Relaxed structures from a DFT study of La in place of Al at the 180° domain wall on (11-20) in wurtzite AlN

They can include metastable forms and reference structures, such as a clean host or a free molecule. Learned potentials proposed many of the starting structures, and made any amorphous part.

The defect with the wall at one place (Al119LaN120), relaxed in r2SCAN+rVV10:
240
Lattice="9.9454 0 0 0 10.7515 0 -0.0003 2.6871 23.3518" pbc="T T T"
N 2.796 2.967 0.812
Al 4.709 2.977 0.818
N 7.768 2.968 0.812
Al 9.682 2.978 0.818
N 0.311 4.737 0.815
Al 2.224 4.728 0.819
N 5.281 4.738 0.815
Al 7.195 4.729 0.819
N 2.796 8.342 0.813
N 7.767 8.344 0.817
Al 4.71 8.352 0.82
Al 9.681 8.353 0.822
N 0.31 10.113 0.804
Al 2.224 10.104 0.813
N 5.281 10.114 0.811
Al 7.194 10.104 0.816
N 2.811 0.275 2.332
Al 4.698 0.272 2.333
N 7.781 0.276 2.335
Al 9.67 0.273 2.319
N 0.323 2.055 2.337
Al 2.212 2.058 2.334
N 5.295 2.056 2.34
Al 7.184 2.059 2.333
N 2.809 5.649 2.34
Al 4.698 5.647 2.337
Al 9.671 5.647 2.334
N 7.781 5.651 2.34
N 0.324 7.428 2.336
Al 2.212 7.433 2.334
N 5.295 7.43 2.341
Al 7.184 7.434 2.337
N 2.806 2.957 3.885
Al 4.702 2.958 3.887
N 7.78 2.959 3.881
Al 9.677 2.959 3.884
N 0.321 4.746 3.88
Al 2.217 4.747 3.887
N 5.293 4.748 3.887
Al 7.189 4.749 3.887
N 2.809 8.332 3.882
Al 4.705 8.332 3.889
N 7.781 8.334 3.885
Al 9.678 8.332 3.879
N 0.323 10.12 3.855
Al 2.22 10.123 3.877
N 5.295 10.122 3.881
Al 7.189 10.123 3.881
N 0.324 2.057 5.428
Al 2.222 2.057 5.433
N 5.294 2.062 5.434
Al 7.191 2.063 5.427
N 2.809 5.643 5.435
Al 4.706 5.644 5.437
N 7.781 5.646 5.433
Al 9.679 5.639 5.427
N 0.326 7.427 5.418
Al 2.222 7.434 5.43
N 5.298 7.435 5.437
Al 7.196 7.437 5.434
N 2.819 11.022 5.416
Al 4.712 11.021 5.43
N 7.78 11.026 5.423
Al 9.676 11.024 5.387
N 0.332 10.126 6.897
Al 9.683 2.945 6.98
N 2.801 2.952 6.988
Al 4.697 2.957 6.981
N 7.787 2.955 6.973
N 0.321 4.729 6.968
Al 2.218 4.741 6.98
N 5.293 4.746 6.988
Al 7.189 4.746 6.979
N 2.815 8.332 6.978
Al 4.712 8.336 6.984
N 7.794 8.338 6.979
Al 9.693 8.335 6.959
Al 2.227 10.125 6.959
N 5.312 10.124 6.979
Al 7.204 10.124 6.975
Al 9.701 11.001 8.446
N 5.3 2.06 8.525
Al 7.181 2.058 8.513
N 2.816 5.636 8.527
Al 9.672 5.641 8.5
Al 4.699 5.656 8.535
N 7.781 5.659 8.521
N 0.336 7.385 8.474
Al 2.222 7.418 8.522
N 5.314 7.437 8.531
Al 7.199 7.444 8.529
N 2.854 11.036 8.488
Al 4.73 11.027 8.527
N 7.803 11.025 8.534
N 0.317 2.061 8.572
Al 2.226 2.06 8.556
N 0.457 9.951 9.772
N 7.688 3.001 10.022
Al 9.604 3.086 10.037
N 0.314 4.805 10.046
N 2.845 8.29 10.049
Al 9.713 8.282 9.998
Al 2.336 10.061 9.987
N 2.83 2.97 10.078
Al 4.754 2.999 10.053
Al 2.229 4.734 10.067
N 5.271 4.778 10.077
Al 7.174 4.773 10.05
Al 4.744 8.335 10.073
N 7.792 8.341 10.069
N 5.318 10.115 10.071
Al 7.211 10.11 10.069
N 2.638 10.977 11.62
Al 2.993 2.045 11.704
N 4.909 2.097 11.708
Al 7.744 2.176 11.718
N 9.617 2.451 11.74
Al 0.405 5.682 11.719
N 2.318 5.651 11.713
Al 5.383 5.671 11.728
N 7.306 5.658 11.711
Al 2.896 7.415 11.71
N 4.812 7.433 11.725
Al 7.878 7.431 11.721
N 9.797 7.469 11.72
La 0.227 11.043 11.746
Al 5.349 11.034 11.716
N 7.373 11.044 11.742
N 2.309 2.942 13.227
Al 2.899 4.75 13.243
Al 2.976 10.1 13.241
Al 5.38 2.987 13.283
N 7.246 3.007 13.309
Al 0.407 3.065 13.284
N 4.784 4.764 13.258
Al 7.883 4.778 13.267
N 9.774 4.835 13.3
Al 0.403 8.262 13.344
N 2.306 8.333 13.253
Al 5.386 8.305 13.266
N 7.253 8.287 13.267
N 4.862 10.112 13.287
Al 7.772 10.078 13.37
N 9.606 9.919 13.624
Al 2.877 2.053 14.802
N 4.77 2.068 14.813
Al 7.864 2.071 14.821
N 9.773 2.051 14.797
N 2.32 5.632 14.814
Al 5.378 5.647 14.82
N 7.271 5.647 14.827
Al 2.894 7.431 14.819
N 4.785 7.435 14.824
Al 7.876 7.427 14.834
N 2.3 11.003 14.785
Al 5.369 11.036 14.847
Al 0.426 5.638 14.865
N 9.769 7.382 14.888
Al 0.393 10.986 14.926
N 7.242 11.049 14.875
Al 0.406 2.942 16.375
N 2.301 2.947 16.358
Al 5.381 2.955 16.366
N 7.28 2.957 16.376
Al 2.901 4.739 16.366
N 4.794 4.744 16.368
Al 7.866 4.747 16.371
N 9.765 4.724 16.387
Al 0.403 8.33 16.4
N 2.302 8.33 16.367
Al 5.38 8.335 16.369
N 7.279 8.339 16.372
Al 2.888 10.119 16.366
N 4.779 10.123 16.379
Al 7.87 10.13 16.399
N 9.765 10.12 16.472
Al 0.41 5.636 17.928
N 2.309 5.641 17.913
Al 5.384 5.644 17.916
N 7.281 5.646 17.919
Al 2.897 7.433 17.916
N 4.794 7.434 17.917
Al 7.87 7.436 17.924
N 9.765 7.424 17.94
N 2.312 11.022 17.921
Al 5.378 11.02 17.927
N 7.272 11.023 17.94
Al 2.898 12.811 17.914
N 4.793 12.812 17.916
Al 7.867 12.81 17.925
N 9.765 12.808 17.928
Al 0.417 11.024 17.975
Al 0.414 2.959 19.469
N 2.311 2.956 19.462
Al 5.387 2.958 19.463
N 7.282 2.959 19.47
Al 2.901 4.747 19.462
N 4.797 4.748 19.465
Al 7.872 4.748 19.466
N 9.769 4.745 19.475
Al 0.413 8.33 19.478
N 2.311 8.331 19.466
Al 5.386 8.332 19.465
N 7.282 8.332 19.471
Al 2.902 10.12 19.468
N 4.796 10.121 19.473
Al 7.871 10.123 19.479
N 9.768 10.119 19.502
Al 0.419 5.646 21.021
N 2.309 5.649 21.01
Al 5.392 5.646 21.016
N 7.28 5.65 21.013
Al 2.906 7.432 21.017
N 4.795 7.429 21.012
Al 7.878 7.432 21.02
N 9.767 7.427 21.021
Al 0.421 11.023 21.036
N 2.31 11.025 21.015
Al 5.391 11.023 21.021
N 7.279 11.027 21.022
Al 2.907 12.809 21.014
N 4.795 12.806 21.01
Al 7.878 12.809 21.019
N 9.768 12.806 21.014
Al 0.409 2.978 22.531
N 2.323 2.967 22.534
Al 5.38 2.977 22.532
N 7.293 2.967 22.539
Al 2.895 4.728 22.532
N 4.809 4.738 22.538
Al 7.867 4.728 22.534
N 9.781 4.737 22.541
N 2.322 8.341 22.539
N 7.293 8.342 22.541
Al 0.408 8.351 22.538
Al 5.38 8.351 22.535
Al 2.896 10.102 22.535
N 4.808 10.112 22.541
Al 7.866 10.103 22.54
N 9.78 10.111 22.55

The defect with the wall at one place (Al119LaN120), relaxed in r2SCAN+rVV10:
240
Lattice="9.9454 0 0 0 10.7515 0 -0.0003 2.6871 23.3518" pbc="T T T"
N 2.807 2.968 0.814
Al 4.72 2.977 0.821
N 7.777 2.967 0.817
Al 9.691 2.978 0.819
N 0.32 4.737 0.816
Al 2.234 4.728 0.821
N 5.291 4.738 0.818
Al 7.205 4.728 0.823
N 2.806 8.343 0.816
N 7.777 8.343 0.82
Al 4.72 8.352 0.822
Al 9.691 8.353 0.822
N 0.319 10.113 0.804
Al 2.233 10.104 0.815
N 5.292 10.114 0.813
Al 7.204 10.104 0.819
N 2.821 0.276 2.333
Al 4.708 0.272 2.334
N 7.79 0.275 2.34
Al 9.679 0.273 2.318
N 0.332 2.055 2.338
Al 2.222 2.058 2.335
N 5.305 2.056 2.344
Al 7.194 2.058 2.339
Al 4.708 5.647 2.34
N 7.791 5.649 2.345
Al 9.68 5.646 2.335
N 2.82 5.65 2.342
N 0.333 7.428 2.337
Al 2.222 7.433 2.337
N 5.305 7.43 2.344
Al 7.194 7.433 2.341
N 2.818 2.959 3.884
Al 4.713 2.958 3.891
N 7.789 2.957 3.892
Al 9.686 2.959 3.884
N 0.331 4.745 3.881
Al 2.228 4.748 3.889
N 5.303 4.748 3.89
Al 7.199 4.747 3.893
N 2.818 8.333 3.885
Al 4.714 8.332 3.891
N 7.79 8.332 3.891
Al 9.687 8.331 3.879
N 0.332 10.119 3.852
Al 2.228 10.123 3.876
N 5.304 10.122 3.882
Al 7.198 10.121 3.887
N 0.335 2.057 5.426
Al 2.234 2.059 5.43
N 5.306 2.061 5.439
Al 7.202 2.06 5.441
N 2.819 5.646 5.436
Al 4.715 5.644 5.439
N 7.791 5.641 5.442
Al 9.69 5.637 5.428
N 0.335 7.425 5.416
Al 2.23 7.436 5.433
N 5.306 7.434 5.439
Al 7.203 7.434 5.44
N 2.828 11.024 5.415
Al 4.722 11.02 5.428
N 7.788 11.022 5.434
Al 9.683 11.024 5.38
N 0.335 10.121 6.883
N 7.799 2.947 6.997
Al 9.694 2.942 6.98
N 2.82 2.958 6.979
Al 4.719 2.955 6.988
N 0.335 4.724 6.968
Al 2.234 4.747 6.984
N 5.305 4.744 6.988
Al 7.199 4.739 6.99
N 2.821 8.339 6.984
Al 4.72 8.335 6.987
N 7.798 8.33 6.989
Al 9.697 8.33 6.956
Al 2.229 10.13 6.956
N 5.321 10.123 6.976
Al 7.212 10.12 6.989
Al 9.707 10.986 8.429
Al 2.236 2.071 8.534
N 5.33 2.068 8.541
N 2.829 5.647 8.529
Al 4.721 5.647 8.535
N 7.781 5.632 8.541
Al 9.674 5.638 8.49
N 0.331 7.382 8.467
Al 2.224 7.427 8.521
N 5.315 7.435 8.532
Al 7.206 7.431 8.537
N 2.858 11.05 8.48
Al 4.731 11.036 8.508
N 0.327 2.051 8.557
Al 7.223 2.053 8.553
N 7.8 11.003 8.57
N 0.495 9.919 9.73
N 2.854 3.007 10.045
Al 9.698 8.262 10.01
Al 2.329 10.078 9.985
N 7.791 2.942 10.127
Al 4.72 2.987 10.072
Al 9.693 3.065 10.071
N 0.326 4.835 10.055
Al 2.217 4.777 10.088
N 5.316 4.764 10.097
Al 7.201 4.75 10.112
N 2.847 8.287 10.088
Al 4.714 8.305 10.089
N 7.794 8.333 10.103
N 5.238 10.112 10.068
Al 7.124 10.1 10.114
N 5.192 2.097 11.646
Al 2.355 2.176 11.636
N 0.482 2.451 11.614
N 2.793 5.658 11.643
Al 4.716 5.671 11.627
N 7.781 5.651 11.642
Al 9.695 5.682 11.636
Al 2.222 7.431 11.634
N 5.287 7.432 11.63
Al 7.204 7.415 11.645
N 0.302 7.469 11.635
N 2.728 11.044 11.613
Al 4.752 11.034 11.639
La 9.874 11.041 11.609
Al 7.107 2.045 11.651
N 7.462 10.976 11.735
N 2.412 3.001 13.333
Al 5.346 2.999 13.301
N 7.27 2.97 13.276
Al 0.495 3.086 13.316
Al 7.871 4.734 13.288
Al 2.925 4.773 13.304
N 4.828 4.777 13.278
N 9.786 4.805 13.309
N 2.308 8.342 13.286
Al 5.355 8.334 13.282
N 7.254 8.29 13.306
Al 2.889 10.11 13.286
N 4.782 10.114 13.284
Al 0.387 8.281 13.357
Al 7.762 10.061 13.368
N 9.642 9.951 13.583
Al 2.918 2.058 14.841
N 4.8 2.06 14.829
Al 7.874 2.059 14.798
N 9.782 2.06 14.782
N 7.284 5.636 14.828
N 2.318 5.658 14.834
Al 5.401 5.656 14.82
Al 2.901 7.444 14.826
N 4.785 7.436 14.824
Al 7.877 7.418 14.834
N 2.297 11.025 14.82
Al 5.37 11.027 14.827
Al 0.428 5.641 14.855
N 9.764 7.385 14.881
Al 0.399 11.001 14.908
N 7.245 11.036 14.867
Al 0.417 2.945 16.374
N 2.313 2.955 16.381
Al 5.403 2.956 16.373
N 7.299 2.951 16.366
Al 2.911 4.746 16.376
N 4.806 4.746 16.367
Al 7.882 4.741 16.374
N 9.778 4.729 16.387
Al 0.407 8.335 16.397
N 2.305 8.338 16.376
Al 5.387 8.336 16.371
N 7.284 8.332 16.377
Al 2.895 10.124 16.38
N 4.787 10.123 16.376
Al 7.873 10.125 16.396
N 9.767 10.126 16.458
Al 2.909 2.063 17.927
N 4.805 2.062 17.92
Al 0.421 5.639 17.928
N 2.319 5.646 17.921
Al 5.394 5.644 17.918
N 7.29 5.643 17.92
Al 2.904 7.437 17.921
N 4.802 7.435 17.919
Al 7.878 7.434 17.926
N 9.774 7.427 17.939
N 2.32 11.025 17.931
Al 5.388 11.02 17.924
N 7.281 11.022 17.939
Al 7.878 12.808 17.921
N 9.775 12.808 17.926
Al 0.424 11.023 17.967
Al 0.423 2.959 19.469
N 2.32 2.959 19.472
Al 5.398 2.958 19.466
N 7.293 2.957 19.469
Al 2.911 4.749 19.468
N 4.807 4.748 19.468
Al 7.883 4.747 19.468
N 9.779 4.746 19.475
Al 0.422 8.331 19.478
N 2.319 8.333 19.472
Al 5.395 8.332 19.467
N 7.291 8.331 19.474
Al 2.911 10.122 19.474
N 4.805 10.122 19.473
Al 7.88 10.122 19.478
N 9.777 10.12 19.499
Al 0.429 5.647 21.022
Al 5.402 5.647 21.018
N 7.29 5.649 21.015
N 2.319 5.65 21.015
Al 2.915 7.433 21.02
N 4.804 7.43 21.015
Al 7.888 7.432 21.022
N 9.776 7.428 21.022
Al 0.43 11.023 21.035
N 2.319 11.027 21.02
Al 5.401 11.022 21.021
N 7.289 11.026 21.023
Al 2.916 12.81 21.019
N 4.805 12.806 21.013
Al 7.888 12.809 21.019
N 9.777 12.806 21.014
Al 0.419 2.978 22.531
N 2.333 2.969 22.538
Al 5.391 2.977 22.535
N 7.304 2.967 22.541
Al 2.906 4.729 22.535
N 4.819 4.738 22.541
Al 7.876 4.728 22.537
N 9.79 4.738 22.542
N 2.332 8.342 22.542
N 7.304 8.341 22.544
Al 0.418 8.352 22.539
Al 5.39 8.351 22.537
Al 2.906 10.103 22.539
N 4.818 10.112 22.543
Al 7.875 10.103 22.541
N 9.789 10.111 22.549

The defect with the wall at one place (Al119LaN120), relaxed in r2SCAN+rVV10:
240
Lattice="9.9454 0 0 0 10.7515 0 -0.0003 2.6871 23.3518" pbc="T T T"
N 2.806 2.967 0.816
Al 4.72 2.979 0.822
N 7.777 2.966 0.816
Al 9.691 2.979 0.82
N 0.319 4.739 0.816
Al 2.233 4.728 0.822
N 5.292 4.74 0.818
Al 7.205 4.728 0.822
N 2.807 8.343 0.819
N 7.776 8.342 0.818
Al 4.72 8.354 0.825
Al 9.691 8.354 0.821
N 0.318 10.114 0.806
Al 2.233 10.104 0.818
N 5.292 10.116 0.814
Al 7.205 10.104 0.819
N 2.817 0.276 2.337
Al 4.705 0.273 2.335
N 7.787 0.275 2.34
Al 9.676 0.273 2.323
N 0.329 2.056 2.34
Al 2.219 2.058 2.337
N 5.302 2.057 2.345
Al 7.191 2.059 2.339
N 2.816 5.65 2.344
Al 4.705 5.648 2.34
N 7.788 5.649 2.345
Al 9.678 5.647 2.336
N 0.33 7.429 2.338
Al 2.219 7.433 2.339
N 5.302 7.431 2.346
Al 7.191 7.433 2.339
N 2.811 2.958 3.887
Al 4.707 2.958 3.893
N 7.783 2.957 3.892
Al 9.68 2.959 3.887
N 0.325 4.746 3.883
Al 2.221 4.748 3.891
N 5.297 4.748 3.891
Al 7.193 4.748 3.893
N 2.811 8.333 3.888
Al 4.707 8.333 3.893
N 7.783 8.332 3.89
Al 9.681 8.332 3.882
N 0.325 10.121 3.861
Al 2.222 10.123 3.882
N 5.297 10.123 3.884
Al 7.191 10.122 3.886
N 0.324 2.058 5.431
Al 2.223 2.059 5.434
N 5.296 2.061 5.441
Al 7.192 2.062 5.44
N 2.811 5.646 5.438
Al 4.707 5.644 5.44
N 7.783 5.643 5.442
Al 9.681 5.639 5.431
N 0.325 7.427 5.421
Al 2.222 7.436 5.436
N 5.296 7.435 5.441
Al 7.193 7.435 5.438
N 2.815 11.023 5.424
Al 4.709 11.021 5.43
N 7.779 11.024 5.432
Al 9.674 11.024 5.393
N 0.32 10.122 6.906
Al 9.679 2.946 6.984
N 2.808 2.956 6.984
Al 4.706 2.955 6.99
N 7.784 2.951 6.996
N 0.324 4.73 6.973
Al 2.223 4.745 6.986
N 5.296 4.744 6.988
Al 7.19 4.742 6.989
N 2.809 8.338 6.987
Al 4.707 8.335 6.989
N 7.784 8.333 6.987
Al 9.683 8.332 6.961
Al 2.214 10.128 6.968
N 5.303 10.125 6.979
Al 7.196 10.123 6.982
Al 2.215 2.067 8.539
N 5.308 2.065 8.545
N 2.817 5.644 8.53
Al 4.71 5.645 8.536
N 7.775 5.639 8.539
Al 9.669 5.64 8.501
N 0.321 7.394 8.48
Al 2.214 7.427 8.528
N 5.303 7.433 8.535
Al 7.195 7.434 8.536
N 2.821 11.043 8.499
Al 4.692 11.033 8.51
Al 9.691 10.993 8.456
N 0.308 2.057 8.558
Al 7.204 2.058 8.554
N 7.779 11.009 8.556
N 0.452 9.962 9.805
Al 9.691 8.277 10.02
Al 2.291 10.088 10.032
N 7.779 2.95 10.122
N 2.821 2.985 10.061
Al 4.693 2.985 10.071
Al 9.691 3.049 10.083
N 0.319 4.826 10.066
Al 2.215 4.767 10.086
N 5.301 4.766 10.097
Al 7.194 4.757 10.1
N 2.82 8.283 10.094
Al 4.692 8.297 10.09
N 7.78 8.344 10.095
N 5.185 10.105 10.062
Al 7.065 10.103 10.063
N 0.313 7.466 11.65
Al 2.293 2.146 11.665
N 5.189 2.111 11.658
Al 7.061 2.095 11.665
N 0.46 2.413 11.659
N 2.806 5.643 11.655
Al 4.703 5.65 11.657
N 7.791 5.652 11.654
Al 9.68 5.669 11.654
Al 2.211 7.433 11.657
N 5.315 7.435 11.653
Al 7.205 7.441 11.659
N 2.735 11.027 11.662
Al 4.705 11.026 11.661
N 7.348 11.012 11.66
La 9.674 11.017 11.692
N 2.815 3.007 13.24
Al 4.702 3.018 13.213
N 7.777 2.955 13.181
Al 9.704 3.076 13.217
Al 7.21 4.738 13.189
N 0.3 4.832 13.231
Al 2.217 4.758 13.202
N 5.299 4.765 13.191
N 2.824 8.279 13.196
Al 4.704 8.307 13.195
N 7.772 8.35 13.203
Al 7.042 10.065 13.218
Al 9.711 8.274 13.267
Al 2.335 10.068 13.28
N 5.144 10.104 13.254
N 0.475 9.916 13.503
Al 7.875 2.017 14.82
N 9.806 2.032 14.808
N 4.842 2.081 14.837
N 7.303 5.64 14.835
Al 5.395 5.659 14.844
N 4.833 7.423 14.849
N 7.266 11.012 14.825
Al 2.93 2.076 14.861
Al 0.424 5.669 14.883
N 2.338 5.654 14.856
Al 2.915 7.408 14.854
Al 7.855 7.408 14.855
N 9.752 7.389 14.897
Al 0.505 11.023 14.946
N 2.419 11.063 14.89
Al 5.337 11.052 14.872
Al 0.433 2.948 16.363
N 7.313 2.948 16.358
N 2.323 2.968 16.384
Al 5.424 2.963 16.369
Al 2.925 4.747 16.375
N 4.816 4.742 16.373
Al 7.896 4.738 16.362
N 9.784 4.726 16.383
Al 0.428 8.343 16.373
N 2.324 8.343 16.37
Al 5.409 8.334 16.376
N 7.294 8.338 16.376
Al 2.94 10.123 16.405
N 4.819 10.116 16.403
Al 7.887 10.125 16.362
N 9.778 10.128 16.43
Al 2.921 2.062 17.927
N 4.82 2.062 17.917
Al 0.432 5.642 17.926
N 2.329 5.647 17.922
Al 5.406 5.646 17.921
N 7.304 5.642 17.913
Al 2.915 7.437 17.924
N 4.812 7.434 17.922
Al 7.895 7.435 17.922
N 9.791 7.434 17.927
N 2.33 11.024 17.943
Al 5.412 11.024 17.938
N 7.304 11.022 17.922
Al 7.896 12.809 17.918
N 9.792 12.81 17.921
Al 0.432 11.022 17.959
Al 0.434 2.96 19.466
N 2.331 2.96 19.472
Al 5.407 2.959 19.465
N 7.303 2.957 19.464
Al 2.92 4.75 19.468
N 4.817 4.749 19.468
Al 7.892 4.748 19.463
N 9.788 4.747 19.472
Al 0.432 8.331 19.472
N 2.33 8.334 19.472
Al 5.405 8.332 19.468
N 7.302 8.331 19.468
Al 2.921 10.124 19.481
N 4.817 10.123 19.479
Al 7.891 10.122 19.469
N 9.786 10.12 19.492
Al 0.435 5.647 21.021
Al 5.408 5.648 21.019
N 7.297 5.649 21.012
N 2.325 5.65 21.015
Al 2.922 7.433 21.021
N 4.811 7.431 21.016
Al 7.894 7.433 21.02
N 9.783 7.429 21.018
Al 0.436 11.024 21.032
N 2.325 11.027 21.024
Al 5.409 11.024 21.026
N 7.297 11.026 21.016
Al 2.923 12.81 21.021
N 4.812 12.808 21.013
Al 7.895 12.809 21.017
N 9.784 12.807 21.012
Al 0.422 2.979 22.532
N 2.336 2.968 22.54
Al 5.394 2.978 22.535
N 7.308 2.966 22.539
Al 2.909 4.729 22.537
N 4.823 4.74 22.542
Al 7.879 4.727 22.535
N 9.793 4.739 22.541
N 2.336 8.342 22.543
N 7.307 8.341 22.542
Al 0.421 8.353 22.538
Al 5.394 8.353 22.538
Al 2.909 10.103 22.542
N 4.823 10.114 22.546
Al 7.879 10.102 22.538
N 9.793 10.113 22.547

The defect with the wall at one place (Al119LaN120), relaxed in r2SCAN+rVV10:
240
Lattice="9.9454 0 0 0 10.7515 0 -0.0003 2.6871 23.3518" pbc="T T T"
N 2.805 2.967 0.814
Al 4.718 2.978 0.821
N 7.776 2.967 0.816
Al 9.69 2.979 0.82
N 0.318 4.739 0.816
Al 2.233 4.729 0.822
N 5.29 4.74 0.817
Al 7.204 4.729 0.822
N 2.805 8.343 0.818
N 7.775 8.343 0.818
Al 4.719 8.354 0.823
Al 9.69 8.354 0.822
N 0.318 10.115 0.806
Al 2.232 10.104 0.816
N 5.29 10.116 0.813
Al 7.202 10.105 0.819
N 2.816 0.276 2.336
Al 4.705 0.273 2.335
N 7.787 0.276 2.34
Al 9.676 0.274 2.323
N 0.328 2.057 2.34
Al 2.219 2.059 2.336
N 5.301 2.057 2.344
Al 7.191 2.06 2.339
Al 4.705 5.648 2.34
Al 9.678 5.648 2.337
N 2.816 5.65 2.344
N 7.788 5.65 2.345
N 0.33 7.43 2.339
Al 2.219 7.434 2.339
N 5.302 7.432 2.346
Al 7.19 7.434 2.34
N 2.812 2.959 3.887
Al 4.708 2.959 3.892
N 7.784 2.958 3.892
Al 9.681 2.96 3.887
N 0.326 4.747 3.884
Al 2.222 4.749 3.891
N 5.298 4.749 3.892
Al 7.194 4.749 3.894
N 2.812 8.334 3.889
Al 4.708 8.333 3.893
N 7.784 8.333 3.891
Al 9.681 8.332 3.883
N 0.326 10.122 3.86
Al 2.223 10.124 3.881
N 5.298 10.123 3.884
Al 7.192 10.123 3.887
N 0.326 2.059 5.431
Al 2.225 2.06 5.434
N 5.298 2.062 5.441
Al 7.193 2.063 5.441
N 2.812 5.646 5.439
Al 4.709 5.645 5.441
N 7.785 5.644 5.443
Al 9.683 5.64 5.432
N 0.327 7.428 5.423
Al 2.224 7.437 5.437
N 5.298 7.436 5.442
Al 7.195 7.436 5.44
N 2.817 11.023 5.423
Al 4.711 11.021 5.43
N 7.781 11.025 5.432
Al 9.676 11.025 5.392
N 0.323 10.123 6.904
Al 9.682 2.948 6.984
N 2.811 2.956 6.984
Al 4.709 2.956 6.991
N 7.786 2.953 6.996
N 0.327 4.731 6.975
Al 2.225 4.746 6.987
N 5.298 4.745 6.99
Al 7.192 4.744 6.991
N 2.812 8.338 6.989
Al 4.71 8.336 6.991
N 7.787 8.334 6.989
Al 9.686 8.332 6.963
Al 2.217 10.128 6.968
N 5.306 10.126 6.979
Al 7.199 10.125 6.984
Al 2.218 2.067 8.538
N 5.312 2.066 8.546
N 2.821 5.644 8.532
Al 4.714 5.646 8.539
N 7.779 5.642 8.541
Al 9.673 5.641 8.504
N 0.325 7.394 8.482
Al 2.218 7.427 8.53
N 5.307 7.434 8.537
Al 7.199 7.437 8.538
N 2.826 11.044 8.498
Al 4.697 11.035 8.509
Al 9.695 10.994 8.452
N 0.312 2.058 8.558
Al 7.207 2.061 8.554
N 7.783 11.01 8.558
N 0.462 9.96 9.797
Al 9.699 8.275 10.024
Al 2.301 10.088 10.031
N 2.825 2.987 10.059
Al 4.696 2.985 10.074
N 7.784 2.955 10.12
Al 9.696 3.05 10.086
N 0.323 4.829 10.07
Al 2.219 4.77 10.09
N 5.306 4.766 10.099
Al 7.2 4.762 10.105
N 2.825 8.281 10.097
Al 4.697 8.295 10.095
N 7.785 8.349 10.098
N 5.189 10.103 10.06
Al 7.067 10.107 10.067
Al 2.3 2.144 11.658
N 5.189 2.114 11.659
Al 7.067 2.103 11.658
N 0.46 2.406 11.659
N 2.807 5.639 11.66
Al 4.71 5.646 11.658
N 7.792 5.653 11.662
Al 9.69 5.671 11.66
Al 2.219 7.436 11.661
N 5.312 7.439 11.661
Al 7.209 7.448 11.66
N 0.314 7.48 11.664
N 2.739 11.018 11.664
Al 4.724 11.021 11.66
N 7.352 11.018 11.663
La 9.68 11.004 11.675
Al 4.695 2.986 13.248
N 7.791 2.956 13.197
Al 9.694 3.052 13.236
N 0.328 4.822 13.248
Al 2.217 4.768 13.232
N 5.31 4.76 13.216
Al 7.197 4.756 13.219
N 2.83 8.284 13.226
Al 4.695 8.296 13.23
N 7.791 8.351 13.224
N 2.829 2.992 13.258
Al 9.695 8.276 13.309
Al 2.304 10.084 13.302
N 5.196 10.098 13.261
Al 7.067 10.103 13.263
N 0.478 9.947 13.551
Al 7.228 2.036 14.739
N 0.304 2.052 14.74
N 5.316 2.055 14.744
N 7.787 11.011 14.744
Al 2.228 2.054 14.752
N 7.767 5.643 14.762
N 2.817 5.654 14.764
Al 4.726 5.662 14.754
Al 9.679 5.653 14.79
N 0.312 7.378 14.823
Al 2.224 7.406 14.768
N 5.301 7.421 14.761
Al 7.207 7.411 14.756
N 2.83 11.064 14.799
Al 4.712 11.058 14.783
Al 9.72 11.015 14.855
Al 0.412 2.969 16.399
N 2.322 2.967 16.392
Al 5.405 2.969 16.387
N 7.317 2.952 16.384
Al 2.91 4.724 16.392
N 4.827 4.73 16.386
Al 7.866 4.72 16.401
N 9.777 4.722 16.407
Al 5.391 8.348 16.395
N 7.305 8.334 16.391
Al 0.419 8.36 16.414
N 2.334 8.354 16.392
Al 2.913 10.112 16.413
N 4.831 10.113 16.404
Al 7.859 10.099 16.41
N 9.761 10.111 16.474
Al 2.916 2.061 17.914
Al 0.431 5.643 17.917
N 2.322 5.649 17.914
Al 5.402 5.644 17.913
N 7.291 5.647 17.921
Al 2.916 7.436 17.914
N 4.806 7.428 17.918
Al 7.893 7.43 17.917
N 9.782 7.426 17.932
N 2.322 11.028 17.935
Al 5.402 11.023 17.927
N 7.286 11.027 17.931
N 4.807 12.808 17.913
Al 7.892 12.806 17.919
N 9.78 12.804 17.927
Al 0.432 11.023 17.957
Al 0.43 2.96 19.469
N 2.326 2.958 19.466
Al 5.401 2.958 19.463
N 7.297 2.956 19.465
Al 2.915 4.749 19.464
N 4.811 4.748 19.465
Al 7.889 4.746 19.467
N 9.785 4.748 19.47
Al 0.428 8.331 19.475
N 2.326 8.332 19.468
Al 5.401 8.331 19.466
N 7.298 8.33 19.467
Al 2.916 10.122 19.476
N 4.811 10.122 19.474
Al 7.888 10.121 19.474
N 9.783 10.12 19.494
Al 0.432 5.647 21.019
Al 5.404 5.646 21.016
N 7.294 5.649 21.013
N 2.322 5.65 21.012
Al 2.919 7.433 21.018
N 4.808 7.43 21.013
Al 7.89 7.433 21.019
N 9.779 7.429 21.019
Al 0.432 11.024 21.032
N 2.322 11.027 21.02
Al 5.404 11.022 21.022
N 7.293 11.026 21.018
Al 2.919 12.81 21.016
N 4.808 12.807 21.01
Al 7.89 12.809 21.017
N 9.78 12.807 21.013
Al 0.42 2.979 22.532
N 2.334 2.968 22.538
Al 5.391 2.978 22.533
N 7.305 2.966 22.539
Al 2.906 4.729 22.534
N 4.82 4.739 22.54
Al 7.877 4.728 22.536
N 9.791 4.739 22.541
N 2.333 8.342 22.541
N 7.305 8.341 22.542
Al 0.419 8.352 22.538
Al 5.391 8.352 22.536
Al 2.906 10.103 22.539
N 4.82 10.114 22.544
Al 7.877 10.103 22.539
N 9.79 10.113 22.548
